Relaxed structures from a DFT study of an O vacancy near the interface of SiO2 on Si3N4

They can include metastable forms and reference structures, such as a clean host or a free molecule. Learned potentials proposed many of the starting structures, and made any amorphous part.

A periodic cell (H11N81O74Si97, charge +2), relaxed in HSE06:
263
Lattice="11.3 0 0 0 11.3 0 0.0291 0.0511 25.4063" pbc="T T T"
O 6.294 10.151 0.137
Si 6.866 8.634 0.236
N 1.783 6.469 0.325
Si 3.216 9.755 0.328
O 10.517 10.594 0.318
O 9.005 5.926 0.365
N 10.715 7.884 0.419
Si 9.646 2.247 0.68
O 5.002 5.928 0.79
N 4.198 8.381 0.802
O 11.118 2.92 0.87
N 1.686 9.269 0.897
Si 1.192 2.013 1.034
Si 6.138 4.807 1.088
N 3.786 11.16 1.115
N 8.326 3.103 1.293
Si 3.496 3.842 1.338
Si 5.52 10.918 1.295
Si 10.016 6.632 1.411
N 6.285 1.041 1.632
O 2.572 2.553 1.684
N 5.105 3.522 1.734
N 9.286 0.878 1.827
N 6.634 7.965 1.82
Si 10.641 11.133 1.881
N 11.209 5.513 1.998
Si 1.53 6.136 1.961
Si 7.796 1.604 2.08
N 0.701 0.888 2.205
N 2.727 4.977 2.343
N 7.128 5.289 2.428
Si 5.041 8.42 2.371
Si 1.316 9.196 2.591
Si 5.538 2.163 2.734
Si 8.054 3.9 2.801
N 5.218 10.054 2.808
Si 7.406 6.93 2.948
N 9.161 7.117 2.902
N 10.997 9.782 2.86
Si 3.774 11.023 2.905
H 10.281 9.07 2.958
N 1.485 7.542 3.082
N 7.098 2.555 3.416
Si 10.994 4.62 3.454
H 3.637 6.881 3.461
N 2.399 10.181 3.531
N 4.33 1.268 3.655
N 0.89 3.426 3.736
N 9.508 3.846 3.74
N 4.414 7.483 3.684
Si 0.729 1.694 3.819
Si 2.392 4.241 3.852
H 9.747 1.857 4.091
N 10.489 1.279 4.453
Si 9.667 6.714 4.533
N 11.173 5.994 4.645
N 6.835 7.372 4.581
N 2.423 5.66 4.749
Si 1.355 6.913 4.726
N 1.972 1.14 4.912
N 3.44 3.522 5.002
Si 3.536 1.861 5.118
N 8.456 5.547 5.119
Si 1.905 10.716 5.108
H 7.43 2.459 5.202
Si 5.252 7.197 5.152
Si 9.048 4.012 5.455
N 0.339 10.408 5.691
Si 10.301 0.306 5.783
Si 7.796 6.837 5.918
N 9.275 7.771 5.852
N 8.071 2.708 5.966
Si 3.32 4.978 5.969
N 4.879 5.657 6.027
N 1.872 7.683 6.228
N 3.074 10.139 6.266
N 8.94 10.675 6.287
H 10.877 4.976 6.357
H 5.562 10.675 6.429
N 5.072 8.264 6.556
N 4.169 1.537 6.721
N 10.2 4.282 6.653
Si 3.366 8.514 6.803
Si 9.306 9.072 6.897
Si 4.288 11.13 6.979
N 10.742 0.843 7.336
N 2.308 5.152 7.406
Si 5.805 5.261 7.431
N 7.016 6.542 7.397
Si 0.364 10.628 7.391
Si 7.478 2.485 7.551
N 6.072 3.53 7.677
N 7.704 9.154 7.749
Si 7.991 10.885 7.745
Si 1.851 6.779 7.752
Si 6.338 8.118 7.838
N 6.811 0.863 7.94
N 10.776 9.272 7.971
Si 4.689 2.54 8.124
N 1.635 0.195 8.174
Si 10.277 3.789 8.245
N 0.611 3.149 8.304
N 3.179 7.687 8.345
Si 0.545 1.488 8.416
N 8.941 2.716 8.511
Si 1.984 4.053 8.667
N 4.235 10.835 8.714
N 4.92 5.522 8.856
N 3.294 3.087 8.962
N 0.621 6.942 8.978
Si 5.681 0.361 9.248
N 8.903 11.154 9.189
Si 0.263 8.593 9.313
Si 4.309 6.988 9.441
Si 2.624 10.946 9.431
N 5.639 8.11 9.462
Si 9.41 1.459 9.573
N 10.255 4.833 9.608
H 5.306 4.967 9.608
N 5.112 1.838 9.76
N 1.71 9.549 9.905
N 11.094 1.274 10.002
H 9.347 4.982 10.022
N 1.722 4.796 10.219
Si 0.275 5.723 10.22
N 6.488 10.625 10.303
Si 3.586 2.269 10.473
N 2.43 0.957 10.695
Si 8.069 11.152 10.66
Si 5.918 9.101 10.817
N 10.928 8.681 10.915
N 8.415 1.57 10.967
H 8.839 7.014 11.022
N 3.866 6.449 11.051
Si 0.715 0.815 11.325
Si 2.931 4.982 11.414
Si 1.186 9.205 11.488
Si 10 7.52 11.764
N 3.608 3.398 11.858
N 11.205 6.251 11.861
O 7.102 8.722 11.907
N 4.528 9.133 11.892
N 8.743 10.755 12.231
Si 3.797 7.615 12.305
N 0.939 10.68 12.323
N 2.08 8.038 12.449
Si 9.024 1.166 12.465
N 10.743 1.592 12.626
O 2.234 5.396 12.853
O 5.53 4.656 13.016
Si 1.179 6.632 12.954
Si 7.505 9.889 12.998
N 6.166 11.036 13.041
N 9.613 8.146 13.311
Si 4.69 10.206 13.259
Si 4.496 3.448 13.399
O 3.358 11.115 13.448
H 10.182 8.954 13.529
O 8.083 1.628 13.728
O 5.41 2.175 13.718
N 4.676 7.013 13.741
O 7.47 6.7 13.813
Si 1.816 10.791 13.762
Si 6.024 5.923 13.894
Si 6.55 1.092 14.001
Si 11.271 1.694 14.155
O 1.254 0.865 14.495
O 0.84 6.965 14.519
Si 8.426 7.858 14.498
N 7.61 9.374 14.657
N 4.879 9.525 14.837
O 1.501 9.586 14.776
O 3.651 3.566 14.937
Si 4.548 7.911 15.198
O 10.605 2.492 15.326
O 6.292 5.129 15.299
O 6.47 0.459 15.505
Si 1.551 8.098 15.451
Si 6.304 10.117 15.61
O 3.072 7.692 15.798
O 9.118 7.559 15.928
O 5.712 7.404 16.244
Si 2.978 3.267 16.393
O 2.446 1.737 16.514
Si 6.375 5.979 16.658
O 1.833 4.356 16.814
Si 10.387 2.134 16.934
O 10.547 5.624 16.903
O 0.824 8.185 16.882
O 8.817 1.993 17.133
O 11.311 0.839 17.211
O 6.022 9.854 17.198
Si 9.324 6.659 17.253
O 7.825 5.979 17.382
Si 1.592 0.739 17.538
Si 0.394 4.718 17.615
O 5.313 5.213 17.579
O 1.931 10.465 17.599
O 11.006 3.282 17.832
O 4.081 3.066 17.943
Si 1.135 9.14 18.161
O 7.121 0.458 18.385
O 6.753 3.017 18.43
Si 7.882 1.834 18.45
Si 5.872 10.785 18.511
O 4.545 0.452 18.559
Si 5.491 3.991 18.57
O 9.643 7.429 18.649
O 10.992 9.631 18.7
O 2.109 1.393 18.938
Si 3.682 1.711 19.024
O 0.619 5.355 19.05
O 1.982 8.33 19.274
Si 9.89 8.784 19.548
O 8.882 1.706 19.695
O 8.451 9.477 19.734
O 5.946 9.958 19.899
O 5.525 4.659 20.005
O 3.783 6.62 20.279
O 4.034 2.368 20.431
Si 0.751 5.064 20.646
Si 2.465 7.516 20.608
O 1.881 3.9 20.681
Si 7.296 9.859 20.825
O 10.535 8.744 21.041
Si 4.81 5.656 21.085
Si 8.917 1.04 21.195
O 1.323 6.491 21.169
O 10.672 4.552 21.35
O 7.621 0.06 21.4
O 10.179 0.061 21.457
Si 3.163 3.314 21.466
O 2.882 8.572 21.755
O 5.87 6.501 21.912
O 4.042 4.557 21.996
O 7.186 8.742 21.985
O 8.983 2.403 22.059
Si 10.779 9.989 22.101
O 1.055 10.305 22.334
Si 10.061 3.538 22.515
O 2.67 2.402 22.671
Si 6.816 7.409 22.871
O 11.317 2.664 23.009
Si 2.145 9.301 22.996
O 8.101 6.5 23.271
O 10.08 9.532 23.474
Si 1.47 2.903 23.642
O 9.336 4.333 23.716
O 1.535 4.583 23.677
O 1.255 8.216 23.804
O 3.682 6.55 23.999
O 3.176 9.922 24.083
Si 8.334 5.38 24.446
N 6.108 7.787 24.378
Si 2.554 5.5 24.576
H 9.511 1.811 24.718
O 1.609 1.882 24.882
O 6.926 4.778 25.018
Si 4.706 7.171 25.136
Si 9.953 9.288 25.075
O 3.362 4.24 25.193
O 8.436 8.899 25.333
Si 1.074 8.007 25.393

A periodic cell (H11N81O74Si97, charge +1, net moment 1 μB), relaxed in HSE06:
263
Lattice="11.3 0 0 0 11.3 0 0.0291 0.0511 25.4063" pbc="T T T"
O 6.303 10.151 0.14
Si 6.866 8.631 0.244
Si 3.217 9.737 0.311
O 10.495 10.593 0.335
O 9.035 5.881 0.356
N 1.795 6.481 0.352
N 10.719 7.876 0.437
Si 9.638 2.262 0.706
O 5.001 5.921 0.785
N 4.194 8.373 0.811
N 1.679 9.275 0.882
O 11.084 2.963 0.964
Si 1.154 2.039 1.077
Si 6.137 4.802 1.077
N 3.78 11.152 1.092
N 8.299 3.102 1.295
Si 3.486 3.843 1.332
Si 5.512 10.917 1.286
Si 10.017 6.618 1.409
N 6.272 1.042 1.627
O 2.56 2.556 1.689
N 5.096 3.52 1.723
N 9.271 0.884 1.84
N 6.627 7.97 1.829
Si 10.625 11.137 1.891
N 11.214 5.52 2.012
Si 1.533 6.145 1.975
Si 7.779 1.604 2.082
N 0.681 0.893 2.227
N 2.725 4.976 2.344
N 7.118 5.291 2.425
Si 5.034 8.424 2.374
Si 1.308 9.203 2.579
Si 5.524 2.165 2.724
Si 8.038 3.902 2.802
N 5.206 10.062 2.803
Si 7.398 6.93 2.949
N 9.153 7.112 2.895
H 10.277 9.061 2.939
N 10.987 9.781 2.863
Si 3.759 11.028 2.885
N 1.481 7.554 3.083
N 7.079 2.556 3.417
Si 10.985 4.626 3.46
H 3.627 6.893 3.471
N 2.387 10.193 3.518
N 4.31 1.274 3.634
N 0.881 3.432 3.747
N 9.495 3.855 3.738
N 4.405 7.495 3.69
Si 0.712 1.702 3.835
Si 2.384 4.246 3.85
H 9.73 1.874 4.098
N 10.47 1.294 4.46
Si 9.656 6.723 4.529
N 11.163 6.005 4.649
N 6.827 7.383 4.578
N 2.414 5.671 4.736
Si 1.346 6.925 4.724
N 1.963 1.148 4.911
N 3.434 3.53 4.999
Si 3.529 1.866 5.101
N 8.44 5.559 5.112
Si 1.897 10.724 5.1
H 7.423 2.461 5.197
Si 5.246 7.212 5.155
Si 9.032 4.024 5.45
N 0.329 10.42 5.681
Si 10.286 0.316 5.785
N 9.263 7.785 5.845
Si 7.786 6.851 5.917
N 8.066 2.713 5.958
Si 3.313 4.994 5.958
N 4.87 5.673 6.023
N 1.865 7.702 6.216
N 3.074 10.148 6.247
N 8.926 10.688 6.285
H 10.848 5.005 6.355
H 5.566 10.667 6.428
N 10.177 4.305 6.647
N 5.069 8.278 6.557
N 4.187 1.532 6.682
Si 3.361 8.528 6.794
Si 9.293 9.087 6.891
Si 4.291 11.131 6.966
N 10.729 0.852 7.331
N 2.29 5.178 7.376
Si 5.796 5.279 7.429
N 7.008 6.559 7.397
Si 0.355 10.642 7.383
Si 7.472 2.495 7.545
N 6.068 3.549 7.651
Si 1.841 6.8 7.74
Si 6.334 8.139 7.845
N 7.702 9.169 7.753
Si 7.991 10.901 7.757
N 6.804 0.874 7.924
N 10.758 9.289 7.957
Si 4.684 2.549 8.072
N 1.631 0.211 8.152
Si 10.257 3.801 8.235
N 0.589 3.162 8.272
N 3.173 7.702 8.331
Si 0.536 1.5 8.409
N 8.929 2.726 8.507
Si 1.961 4.068 8.619
N 4.225 10.845 8.701
N 3.266 3.084 8.866
N 4.912 5.547 8.854
N 0.597 6.96 8.947
Si 5.672 0.376 9.233
N 8.884 11.184 9.205
Si 0.241 8.609 9.298
Si 4.307 7.023 9.436
Si 2.606 10.962 9.423
N 5.633 8.149 9.466
Si 9.416 1.482 9.584
N 10.231 4.857 9.586
H 5.297 4.994 9.609
N 5.098 1.864 9.703
N 1.694 9.555 9.875
N 11.097 1.291 9.986
H 9.346 4.926 10.064
N 1.708 4.827 10.159
Si 0.252 5.745 10.191
N 6.48 10.669 10.313
Si 3.564 2.291 10.385
N 2.421 0.987 10.67
Si 8.065 11.205 10.691
Si 5.905 9.142 10.834
N 10.903 8.69 10.896
N 8.46 1.609 10.995
N 3.857 6.495 11.034
H 8.804 7.034 11.022
Si 0.693 0.869 11.349
Si 2.921 5.027 11.339
Si 1.165 9.221 11.463
N 3.642 3.459 11.695
N 11.177 6.262 11.831
Si 9.971 7.537 11.758
O 7.096 8.768 11.914
N 4.514 9.161 11.911
Si 3.774 7.645 12.309
N 0.933 10.694 12.28
N 8.741 10.798 12.255
N 2.049 8.042 12.416
Si 9.089 1.212 12.503
N 10.83 1.662 12.629
O 2.211 5.404 12.776
Si 1.157 6.634 12.921
O 5.53 4.719 12.964
Si 7.485 9.943 13.009
N 6.13 11.071 13.042
Si 4.491 3.482 13.217
N 9.588 8.145 13.314
Si 4.663 10.228 13.299
H 10.178 8.937 13.546
O 3.3 11.091 13.485
O 5.399 2.235 13.643
O 8.065 1.672 13.706
N 4.635 7.05 13.755
Si 1.746 10.743 13.763
Si 5.971 5.949 13.925
O 7.422 6.727 13.894
Si 6.531 1.147 13.977
Si 0.157 1.902 14.157
O 3.401 3.587 14.515
O 0.825 6.908 14.498
Si 8.395 7.907 14.516
O 1.102 0.689 14.572
N 7.589 9.427 14.656
O 1.442 9.49 14.707
N 4.874 9.546 14.884
Si 4.509 7.93 15.236
O 10.42 2.335 15.279
O 6.141 5.146 15.332
Si 1.504 8.052 15.446
O 6.425 0.521 15.483
Si 2.236 3.178 15.537
Si 6.305 10.179 15.631
O 3.028 7.683 15.802
O 9.101 7.694 15.951
O 5.593 7.386 16.335
O 2.446 1.81 16.358
O 1.415 4.291 16.381
Si 6.278 5.955 16.725
Si 10.287 1.989 16.875
O 10.424 5.703 16.867
O 0.803 8.204 16.882
O 8.774 1.572 17.12
O 6.146 9.931 17.233
O 0.098 0.896 17.254
Si 9.25 6.753 17.253
O 7.766 6.086 17.351
Si 1.69 0.807 17.482
Si 0.172 4.642 17.462
O 1.972 10.505 17.539
O 10.639 3.297 17.712
O 5.413 5.098 17.743
Si 1.207 9.175 18.131
O 4.64 2.779 18.404
Si 7.965 1.775 18.512
O 7.246 3.225 18.544
O 6.845 0.673 18.639
Si 5.838 10.745 18.608
Si 5.777 3.89 18.74
O 9.64 7.474 18.659
O 11.086 9.642 18.748
O 4.387 0.148 18.758
O 2.25 1.508 18.82
O 0.679 5.122 18.89
Si 3.833 1.609 19.185
O 2.095 8.331 19.203
Si 9.958 8.805 19.562
O 9.042 1.478 19.667
O 8.547 9.546 19.764
O 6.034 9.831 19.928
O 5.758 4.607 20.174
O 3.855 6.539 20.236
Si 0.781 4.952 20.511
Si 2.526 7.441 20.511
O 3.953 2.072 20.718
O 1.889 3.794 20.712
Si 7.367 9.831 20.857
O 1.337 6.414 20.962
Si 4.866 5.591 21.101
O 10.581 8.711 21.065
Si 8.977 0.976 21.21
O 10.682 4.516 21.252
Si 3.16 3.222 21.538
O 7.667 11.323 21.464
O 10.239 11.335 21.564
O 2.887 8.451 21.729
O 8.985 2.395 21.988
O 4.031 4.513 21.98
O 5.824 6.514 21.983
O 7.264 8.709 22.012
Si 10.832 9.941 22.133
O 1.112 10.243 22.342
Si 10.052 3.541 22.437
O 2.659 2.453 22.835
Si 6.821 7.4 22.887
O 11.291 2.683 22.992
Si 2.184 9.206 22.969
O 8.108 6.5 23.289
O 10.128 9.478 23.503
O 9.32 4.326 23.65
Si 1.403 2.944 23.694
O 1.453 4.623 23.745
O 1.27 8.153 23.798
O 3.672 6.547 24.01
O 3.209 9.837 24.064
Si 8.345 5.36 24.43
N 6.11 7.789 24.393
Si 2.535 5.509 24.588
H 9.555 1.834 24.737
O 1.489 1.895 24.923
O 6.933 4.77 25.015
Si 4.704 7.168 25.136
Si 9.956 9.275 25.095
O 3.343 4.24 25.191
Si 1.074 7.999 25.391
O 8.439 8.884 25.352

A periodic cell (H11N81O74Si97), relaxed in HSE06:
263
Lattice="11.3 0 0 0 11.3 0 0.0291 0.0511 25.4063" pbc="T T T"
O 6.299 10.147 0.135
Si 6.861 8.626 0.237
O 9.028 5.882 0.349
Si 3.213 9.73 0.301
O 10.489 10.589 0.331
N 1.791 6.478 0.351
N 10.714 7.874 0.436
Si 9.633 2.261 0.702
O 4.999 5.92 0.785
N 4.19 8.369 0.809
N 1.675 9.272 0.877
O 11.079 2.962 0.961
Si 1.149 2.037 1.067
Si 6.134 4.8 1.076
N 3.776 11.147 1.083
N 8.297 3.101 1.296
Si 3.482 3.841 1.327
Si 5.508 10.915 1.28
Si 10.011 6.615 1.405
N 6.27 1.04 1.622
O 2.555 2.553 1.679
N 5.092 3.518 1.72
N 9.266 0.881 1.835
N 6.624 7.967 1.825
Si 10.621 11.135 1.887
N 11.209 5.519 2.011
Si 1.528 6.143 1.973
Si 7.775 1.603 2.08
N 0.677 0.892 2.219
N 2.72 4.972 2.34
N 7.114 5.289 2.425
Si 5.031 8.422 2.371
Si 1.306 9.202 2.575
Si 5.52 2.162 2.72
Si 8.035 3.9 2.805
N 5.202 10.061 2.796
Si 7.394 6.929 2.948
N 9.149 7.112 2.891
H 10.274 9.06 2.935
N 10.985 9.779 2.857
Si 3.754 11.027 2.879
N 1.478 7.553 3.08
N 7.075 2.552 3.415
Si 10.981 4.627 3.461
H 3.623 6.896 3.475
N 2.383 10.192 3.513
N 4.306 1.273 3.627
N 0.877 3.432 3.744
N 9.49 3.856 3.741
N 4.404 7.495 3.689
Si 0.71 1.7 3.831
Si 2.381 4.244 3.848
H 9.732 1.884 4.111
N 10.468 1.289 4.456
Si 9.655 6.728 4.529
N 11.161 6.008 4.646
N 6.825 7.387 4.574
N 2.415 5.672 4.729
Si 1.347 6.926 4.725
N 1.964 1.148 4.902
N 3.434 3.53 4.992
Si 3.529 1.866 5.1
N 8.438 5.565 5.111
Si 1.897 10.724 5.101
H 7.422 2.462 5.209
Si 5.245 7.215 5.157
Si 9.029 4.031 5.457
N 0.33 10.422 5.68
Si 10.288 0.32 5.79
N 9.261 7.794 5.839
Si 7.785 6.86 5.917
N 8.07 2.717 5.964
Si 3.313 4.995 5.955
N 4.872 5.673 6.018
N 1.867 7.704 6.211
N 3.079 10.15 6.239
N 8.926 10.695 6.29
H 10.842 5.017 6.367
H 5.565 10.671 6.428
N 5.072 8.282 6.554
N 4.191 1.534 6.673
N 10.172 4.313 6.653
Si 3.363 8.53 6.796
Si 9.295 9.094 6.894
Si 4.291 11.134 6.97
N 10.737 0.856 7.33
N 2.289 5.178 7.366
Si 5.798 5.282 7.429
N 7.006 6.567 7.394
Si 0.358 10.645 7.385
Si 7.478 2.495 7.555
N 6.071 3.553 7.646
Si 1.842 6.8 7.74
N 7.704 9.173 7.753
Si 7.997 10.908 7.773
N 6.806 0.877 7.92
Si 6.335 8.147 7.853
N 10.757 9.292 7.952
N 1.638 0.213 8.146
Si 4.686 2.552 8.071
Si 10.258 3.801 8.24
N 0.59 3.163 8.263
N 3.177 7.699 8.325
Si 0.541 1.5 8.421
N 8.934 2.723 8.515
Si 1.962 4.069 8.615
N 4.225 10.849 8.7
N 3.266 3.085 8.854
N 4.916 5.555 8.851
N 0.591 6.96 8.932
Si 5.674 0.381 9.236
N 8.881 11.194 9.22
Si 0.24 8.609 9.297
Si 4.311 7.029 9.441
Si 2.6 10.968 9.432
N 5.631 8.164 9.469
Si 9.43 1.484 9.607
N 10.226 4.869 9.579
H 5.289 4.995 9.607
N 5.1 1.871 9.692
N 1.692 9.55 9.861
N 11.109 1.288 9.988
N 1.715 4.842 10.144
H 9.384 4.834 10.132
Si 0.252 5.749 10.189
N 6.484 10.682 10.317
Si 3.564 2.296 10.384
N 2.425 0.992 10.665
Si 8.071 11.223 10.719
Si 5.893 9.161 10.847
N 10.901 8.685 10.889
N 8.498 1.614 11.025
N 3.868 6.5 11.031
H 8.797 7.04 11.024
Si 2.931 5.026 11.33
Si 0.679 0.888 11.391
Si 1.168 9.22 11.457
N 3.652 3.466 11.673
N 11.168 6.256 11.825
Si 9.967 7.537 11.76
O 7.084 8.778 11.918
N 4.495 9.177 11.915
Si 3.767 7.65 12.31
N 0.949 10.684 12.268
N 8.739 10.8 12.273
N 2.039 8.018 12.384
Si 9.147 1.217 12.544
N 10.882 1.681 12.649
O 2.212 5.398 12.755
Si 1.155 6.619 12.914
O 5.506 4.727 12.962
Si 7.467 9.959 13.014
N 6.107 11.076 13.043
Si 4.459 3.487 13.235
N 9.587 8.138 13.319
Si 4.627 10.249 13.315
O 3.263 11.107 13.513
O 5.404 2.248 13.618
H 10.174 8.931 13.555
O 8.06 1.67 13.7
N 4.627 7.062 13.755
Si 1.7 10.727 13.794
Si 5.956 5.949 13.922
O 7.408 6.732 13.884
Si 6.526 1.161 13.968
Si 0.272 1.969 14.21
O 3.375 3.582 14.481
O 0.839 6.867 14.495
Si 8.378 7.913 14.512
O 0.918 0.529 14.634
O 1.502 9.401 14.662
N 7.569 9.431 14.653
N 4.853 9.551 14.895
O 10.333 2.237 15.222
Si 4.503 7.929 15.245
Si 2.041 3.109 15.32
O 6.14 5.151 15.329
O 6.408 0.529 15.475
Si 1.519 8.004 15.451
Si 6.29 10.19 15.629
O 3.038 7.636 15.838
O 9.073 7.715 15.954
O 2.404 1.806 16.281
O 1.354 4.252 16.321
O 5.607 7.394 16.331
Si 6.281 5.957 16.721
Si 10.23 1.971 16.81
O 10.43 5.74 16.837
O 0.796 8.204 16.872
O 8.731 1.51 17.123
Si 9.248 6.757 17.24
O 6.151 9.949 17.236
O 0.06 0.933 17.288
O 7.768 6.083 17.349
Si 1.665 0.845 17.403
Si 0.141 4.605 17.38
O 1.942 10.528 17.498
O 10.506 3.322 17.621
O 5.42 5.108 17.748
Si 1.198 9.203 18.099
O 4.655 2.771 18.395
Si 7.957 1.767 18.512
O 7.252 3.227 18.545
Si 5.823 10.752 18.61
O 6.821 0.684 18.695
Si 5.78 3.886 18.728
O 9.626 7.476 18.657
O 11.076 9.646 18.737
O 4.367 0.138 18.752
O 2.24 1.518 18.764
O 0.633 5.051 18.842
Si 3.808 1.61 19.142
O 2.089 8.359 19.182
Si 9.952 8.807 19.547
O 9.031 1.48 19.677
O 8.541 9.55 19.766
O 6.02 9.823 19.927
O 5.75 4.603 20.17
O 3.841 6.543 20.215
Si 0.745 4.933 20.451
Si 2.501 7.438 20.47
O 3.915 2.068 20.687
O 1.849 3.783 20.707
Si 7.356 9.828 20.848
O 1.307 6.403 20.888
Si 4.846 5.588 21.078
O 10.573 8.716 21.056
Si 8.962 0.972 21.211
O 10.655 4.512 21.235
Si 3.134 3.217 21.508
O 7.659 11.312 21.477
O 10.229 11.339 21.577
O 2.855 8.424 21.716
O 8.967 2.388 22.003
O 3.999 4.514 21.953
O 5.797 6.507 21.981
O 7.25 8.701 22.005
Si 10.822 9.94 22.124
O 1.102 10.238 22.347
Si 10.038 3.54 22.422
O 2.65 2.458 22.823
Si 6.803 7.393 22.873
O 11.279 2.688 22.985
Si 2.171 9.189 22.956
O 8.09 6.494 23.281
O 10.122 9.469 23.499
O 9.315 4.327 23.645
Si 1.394 2.946 23.679
O 1.443 4.622 23.751
O 1.259 8.141 23.796
O 3.666 6.545 24.01
O 3.202 9.817 24.054
Si 8.338 5.358 24.422
N 6.103 7.785 24.388
Si 2.529 5.506 24.585
H 9.55 1.834 24.734
O 1.48 1.898 24.913
O 6.929 4.766 25.015
Si 4.699 7.164 25.133
Si 9.951 9.271 25.088
O 3.344 4.241 25.187
Si 1.068 7.995 25.388
O 8.435 8.881 25.351
